Relaxed crystal structures

LiSiON (Pca21), relaxed in r2SCAN+rVV10:
{"group": "Pca2_1", "cell": {"a": 5.174, "b": 6.323, "c": 4.738}, "sites": [["Li", "4a", 0.097, 0.6138, 0], ["Si", "4a", 0.0806, 0.1214, -0.0115], ["O", "4a", 0.0411, 0.6547, 0.4061], ["N", "4a", 0.1081, 0.0867, 0.3531]]}

Li7MgSi8O7N9 (P1), relaxed in r2SCAN+rVV10:
{"group": "P1", "cell": {"a": 7.008, "b": 6.426, "c": 7.036, "alpha": 89.7, "beta": 95.3, "gamma": 89.8}, "sites": [["Mg", "1a", 0.0333, 0.6211, 0.9477], ["Li", "1a", 0.4926, 0.614, 0.3938], ["Li", "1a", 0.1995, 0.379, 0.3], ["Li", "1a", 0.6905, 0.381, 0.7799], ["Li", "1a", 0.2993, 0.3862, 0.6965], ["Li", "1a", 0.7931, 0.3822, 0.2052], ["Li", "1a", 0.4546, 0.6121, 0.0366], ["Li", "1a", 0.9444, 0.6189, 0.5267], ["Si", "1a", 0.0364, 0.1227, 0.955], ["Si", "1a", 0.5332, 0.1191, 0.454], ["Si", "1a", 0.204, 0.8729, 0.2804], ["Si", "1a", 0.7046, 0.8821, 0.7864], ["Si", "1a", 0.2858, 0.8826, 0.7021], ["Si", "1a", 0.7853, 0.8835, 0.2075], ["Si", "1a", 0.4517, 0.121, 0.0334], ["Si", "1a", 0.9532, 0.1204, 0.535], ["N", "1a", 0.2276, 0.6468, 0.18], ["O", "1a", 0.7498, 0.6561, 0.7073], ["O", "1a", 0.4372, 0.3424, 0.4778], ["O", "1a", 0.9264, 0.3415, 0.9668], ["O", "1a", 0.475, 0.3396, 0.9274], ["O", "1a", 0.97, 0.3435, 0.4368], ["O", "1a", 0.692, 0.657, 0.2195], ["O", "1a", 0.183, 0.6595, 0.721], ["N", "1a", 0.2298, 0.0928, 0.1241], ["N", "1a", 0.7301, 0.0824, 0.6219], ["N", "1a", 0.3716, 0.9172, 0.4815], ["N", "1a", 0.8735, 0.9203, 0.9838], ["N", "1a", 0.4808, 0.9146, 0.8719], ["N", "1a", 0.9806, 0.9202, 0.3737], ["N", "1a", 0.6203, 0.0856, 0.2306], ["N", "1a", 0.1218, 0.0852, 0.7322]]}

Na7CaSi8O7N9 (P1), relaxed in r2SCAN+rVV10:
{"group": "P1", "cell": {"a": 7.174, "b": 7.222, "c": 7.177, "alpha": 89.67, "beta": 95.64, "gamma": 90.26}, "sites": [["Ca", "1a", 0.0012, 0.6291, 0.9537], ["Na", "1a", 0.5014, 0.6324, 0.433], ["Na", "1a", 0.1996, 0.3566, 0.2664], ["Na", "1a", 0.693, 0.3643, 0.7415], ["Na", "1a", 0.2605, 0.3668, 0.6899], ["Na", "1a", 0.7469, 0.3622, 0.2031], ["Na", "1a", 0.4514, 0.6267, 0.0076], ["Na", "1a", 0.9617, 0.6299, 0.4804], ["Si", "1a", 0.0384, 0.1066, 0.9508], ["Si", "1a", 0.5351, 0.1, 0.4503], ["Si", "1a", 0.1997, 0.8861, 0.283], ["Si", "1a", 0.698, 0.8966, 0.7871], ["Si", "1a", 0.2846, 0.8955, 0.701], ["Si", "1a", 0.7888, 0.8981, 0.2015], ["Si", "1a", 0.4494, 0.102, 0.0356], ["Si", "1a", 0.9494, 0.1046, 0.5377], ["N", "1a", 0.2082, 0.6702, 0.214], ["O", "1a", 0.7251, 0.6828, 0.7285], ["O", "1a", 0.4765, 0.3139, 0.4668], ["O", "1a", 0.9662, 0.3175, 0.9637], ["O", "1a", 0.4757, 0.3115, 0.9642], ["O", "1a", 0.9641, 0.3186, 0.4778], ["O", "1a", 0.7328, 0.6811, 0.2076], ["O", "1a", 0.211, 0.6849, 0.726], ["N", "1a", 0.2297, 0.0625, 0.1117], ["N", "1a", 0.729, 0.0535, 0.61], ["N", "1a", 0.3582, 0.942, 0.4824], ["N", "1a", 0.8601, 0.9465, 0.9795], ["N", "1a", 0.4786, 0.9389, 0.8613], ["N", "1a", 0.9797, 0.9504, 0.3601], ["N", "1a", 0.6079, 0.0514, 0.2303], ["N", "1a", 0.1105, 0.058, 0.7313]]}

Na7CuSi8O8N8 (P1), relaxed in r2SCAN+rVV10:
{"group": "P1", "cell": {"a": 7.154, "b": 7.161, "c": 7.133, "alpha": 89.81, "beta": 95.62, "gamma": 90.44}, "sites": [["Cu", "1a", 1.0484, 0.7009, 0.9497], ["Na", "1a", 0.4969, 0.6254, 0.4422], ["Na", "1a", 0.1879, 0.3713, 0.2442], ["Na", "1a", 0.7016, 0.3705, 0.7574], ["Na", "1a", 0.2491, 0.3727, 0.6991], ["Na", "1a", 0.7588, 0.3753, 0.1896], ["Na", "1a", 0.451, 0.6293, 0.0015], ["Na", "1a", 0.9338, 0.6297, 0.5142], ["Si", "1a", 0.0366, 0.1032, 0.9495], ["Si", "1a", 0.5369, 0.1039, 0.4497], ["Si", "1a", 0.1993, 0.8955, 0.2862], ["Si", "1a", 0.6969, 0.8898, 0.7837], ["Si", "1a", 0.2856, 0.8981, 0.7016], ["Si", "1a", 0.7848, 0.8901, 0.202], ["Si", "1a", 0.4516, 0.1073, 0.0368], ["Si", "1a", 0.95, 0.1058, 0.5346], ["O", "1a", 0.2166, 0.683, 0.2137], ["O", "1a", 0.6961, 0.6789, 0.7122], ["O", "1a", 0.4651, 0.3138, 0.4681], ["O", "1a", 0.9643, 0.3122, 0.9687], ["O", "1a", 0.4689, 0.3195, 0.9685], ["O", "1a", 0.9672, 0.3184, 0.4664], ["O", "1a", 0.709, 0.682, 0.2275], ["O", "1a", 0.2095, 0.6859, 0.726], ["N", "1a", 0.2309, 0.0594, 0.1116], ["N", "1a", 0.7308, 0.0561, 0.611], ["N", "1a", 0.3612, 0.9372, 0.48], ["N", "1a", 0.865, 0.9273, 0.9781], ["N", "1a", 0.4798, 0.9439, 0.8617], ["N", "1a", 0.9799, 0.94, 0.3609], ["N", "1a", 0.614, 0.0589, 0.2287], ["N", "1a", 0.1119, 0.061, 0.7284]]}

Na7AgSi8O8N8 (P1), relaxed in r2SCAN+rVV10:
{"group": "P1", "cell": {"a": 7.18, "b": 7.16, "c": 7.177, "alpha": 90.08, "beta": 95.78, "gamma": 89.94}, "sites": [["Ag", "1a", 0.0171, 0.6293, 0.9438], ["Na", "1a", 0.4993, 0.6318, 0.4459], ["Na", "1a", 0.1944, 0.3682, 0.2536], ["Na", "1a", 0.6947, 0.3701, 0.7553], ["Na", "1a", 0.2555, 0.3674, 0.6923], ["Na", "1a", 0.7534, 0.3719, 0.1958], ["Na", "1a", 0.4457, 0.6319, 0.0043], ["Na", "1a", 0.9421, 0.6308, 0.5068], ["Si", "1a", 0.036, 0.0997, 0.95], ["Si", "1a", 0.5384, 0.107, 0.449], ["Si", "1a", 0.2013, 0.8962, 0.2878], ["Si", "1a", 0.6983, 0.8937, 0.7844], ["Si", "1a", 0.2886, 0.8971, 0.6983], ["Si", "1a", 0.7855, 0.8926, 0.2008], ["Si", "1a", 0.45, 0.1058, 0.0365], ["Si", "1a", 0.9503, 0.104, 0.536], ["O", "1a", 0.2266, 0.6817, 0.2278], ["O", "1a", 0.7073, 0.6819, 0.7127], ["O", "1a", 0.4723, 0.3197, 0.467], ["O", "1a", 0.9615, 0.3099, 0.9709], ["O", "1a", 0.465, 0.3187, 0.9697], ["O", "1a", 0.97, 0.3167, 0.47], ["O", "1a", 0.7133, 0.6831, 0.2243], ["O", "1a", 0.2272, 0.6813, 0.7068], ["N", "1a", 0.2302, 0.0556, 0.1098], ["N", "1a", 0.731, 0.0573, 0.6103], ["N", "1a", 0.3607, 0.9483, 0.4798], ["N", "1a", 0.8602, 0.9359, 0.9793], ["N", "1a", 0.4802, 0.9441, 0.8603], ["N", "1a", 0.9804, 0.9415, 0.3595], ["N", "1a", 0.6119, 0.0589, 0.2289], ["N", "1a", 0.1098, 0.0552, 0.7303]]}

Na11CuSi12O12N12 (P1), relaxed in r2SCAN+rVV10:
{"group": "P1", "cell": {"a": 7.158, "b": 7.161, "c": 10.957, "alpha": 89.98, "beta": 76.7, "gamma": 90.29}, "sites": [["Cu", "1a", 0.0658, 0.7022, 0.9665], ["Na", "1a", 0.3498, 0.6295, 0.2995], ["Na", "1a", 0.6888, 0.6286, 0.6248], ["Na", "1a", 0.1082, 0.3726, 0.1623], ["Na", "1a", 0.4416, 0.3667, 0.5026], ["Na", "1a", 0.7831, 0.3728, 0.8381], ["Na", "1a", 0.0229, 0.3677, 0.4612], ["Na", "1a", 0.3501, 0.3742, 0.7999], ["Na", "1a", 0.6942, 0.3752, 0.1273], ["Na", "1a", 0.4496, 0.6306, 0.0026], ["Na", "1a", 0.7733, 0.6301, 0.3356], ["Na", "1a", 0.1006, 0.631, 0.6742], ["Si", "1a", 0.053, 0.1041, 0.9664], ["Si", "1a", 0.3884, 0.1054, 0.2988], ["Si", "1a", 0.719, 0.1042, 0.6338], ["Si", "1a", 0.105, 0.8975, 0.1904], ["Si", "1a", 0.4368, 0.8937, 0.5244], ["Si", "1a", 0.7696, 0.8906, 0.8553], ["Si", "1a", 0.0529, 0.8943, 0.4663], ["Si", "1a", 0.3847, 0.8991, 0.8014], ["Si", "1a", 0.7182, 0.8911, 0.1342], ["Si", "1a", 0.4398, 0.1081, 0.024], ["Si", "1a", 0.7719, 0.1045, 0.3571], ["Si", "1a", 0.1043, 0.1066, 0.6902], ["O", "1a", 0.1457, 0.6844, 0.1429], ["O", "1a", 0.4763, 0.6807, 0.4806], ["O", "1a", 0.795, 0.6806, 0.8057], ["O", "1a", 0.3138, 0.317, 0.311], ["O", "1a", 0.6443, 0.3158, 0.6449], ["O", "1a", 0.9731, 0.3128, 0.9801], ["O", "1a", 0.4794, 0.3204, 0.9786], ["O", "1a", 0.8134, 0.3173, 0.3124], ["O", "1a", 0.1437, 0.3191, 0.6446], ["O", "1a", 0.3005, 0.6871, 0.818], ["O", "1a", 0.6337, 0.6833, 0.1524], ["O", "1a", 0.9809, 0.6809, 0.4763], ["N", "1a", 0.1944, 0.0605, 0.0738], ["N", "1a", 0.527, 0.0563, 0.4067], ["N", "1a", 0.8599, 0.0578, 0.741], ["N", "1a", 0.8726, 0.9276, 0.9851], ["N", "1a", 0.2019, 0.9418, 0.3192], ["N", "1a", 0.5329, 0.9396, 0.6541], ["N", "1a", 0.5263, 0.9441, 0.9077], ["N", "1a", 0.8605, 0.9414, 0.2398], ["N", "1a", 0.1923, 0.942, 0.574], ["N", "1a", 0.5385, 0.06, 0.1517], ["N", "1a", 0.867, 0.0559, 0.4868], ["N", "1a", 0.2018, 0.0624, 0.8193]]}

K11CuSi12O12N12 (P1), relaxed in r2SCAN+rVV10:
{"group": "P1", "cell": {"a": 7.377, "b": 7.883, "c": 11.286, "alpha": 89.76, "beta": 76.44, "gamma": 90.59}, "sites": [["Cu", "1a", 0.0818, 0.7466, 0.9707], ["K", "1a", 0.3384, 0.6323, 0.3033], ["K", "1a", 0.6811, 0.6306, 0.632], ["K", "1a", 0.1184, 0.3717, 0.1578], ["K", "1a", 0.4492, 0.3559, 0.5012], ["K", "1a", 0.7893, 0.3674, 0.8342], ["K", "1a", 0.017, 0.3609, 0.4657], ["K", "1a", 0.3302, 0.3789, 0.8097], ["K", "1a", 0.6907, 0.3729, 0.1318], ["K", "1a", 0.4579, 0.6317, 0.0014], ["K", "1a", 0.7797, 0.6353, 0.3352], ["K", "1a", 0.1043, 0.639, 0.6763], ["Si", "1a", 0.0574, 0.0897, 0.962], ["Si", "1a", 0.393, 0.088, 0.2936], ["Si", "1a", 0.723, 0.0849, 0.6304], ["Si", "1a", 0.0963, 0.9135, 0.19], ["Si", "1a", 0.4273, 0.9052, 0.5266], ["Si", "1a", 0.7633, 0.9019, 0.8585], ["Si", "1a", 0.0563, 0.908, 0.462], ["Si", "1a", 0.3861, 0.9169, 0.8], ["Si", "1a", 0.7226, 0.9047, 0.1308], ["Si", "1a", 0.4349, 0.0945, 0.0249], ["Si", "1a", 0.7635, 0.0882, 0.3588], ["Si", "1a", 0.097, 0.0926, 0.6911], ["O", "1a", 0.118, 0.7148, 0.1495], ["O", "1a", 0.4476, 0.7046, 0.5007], ["O", "1a", 0.7739, 0.7032, 0.8294], ["O", "1a", 0.3421, 0.2862, 0.3026], ["O", "1a", 0.6728, 0.2832, 0.6387], ["O", "1a", 0.9963, 0.283, 0.9731], ["O", "1a", 0.4608, 0.2936, 0.9946], ["O", "1a", 0.7898, 0.2883, 0.3305], ["O", "1a", 0.1204, 0.2922, 0.661], ["O", "1a", 0.3072, 0.7221, 0.8247], ["O", "1a", 0.6578, 0.7104, 0.1489], ["O", "1a", 1.0079, 0.7079, 0.471], ["N", "1a", 0.1959, 0.042, 0.0656], ["N", "1a", 0.5262, 0.03, 0.3987], ["N", "1a", 0.8612, 0.0305, 0.733], ["N", "1a", 0.868, 0.9429, 0.983], ["N", "1a", 0.1917, 0.9588, 0.3151], ["N", "1a", 0.5225, 0.9542, 0.6527], ["N", "1a", 0.5286, 0.9664, 0.9002], ["N", "1a", 0.8604, 0.9641, 0.2323], ["N", "1a", 0.1923, 0.9653, 0.5656], ["N", "1a", 0.5304, 0.0392, 0.1482], ["N", "1a", 0.856, 0.032, 0.4842], ["N", "1a", 0.1942, 0.0479, 0.8159]]}
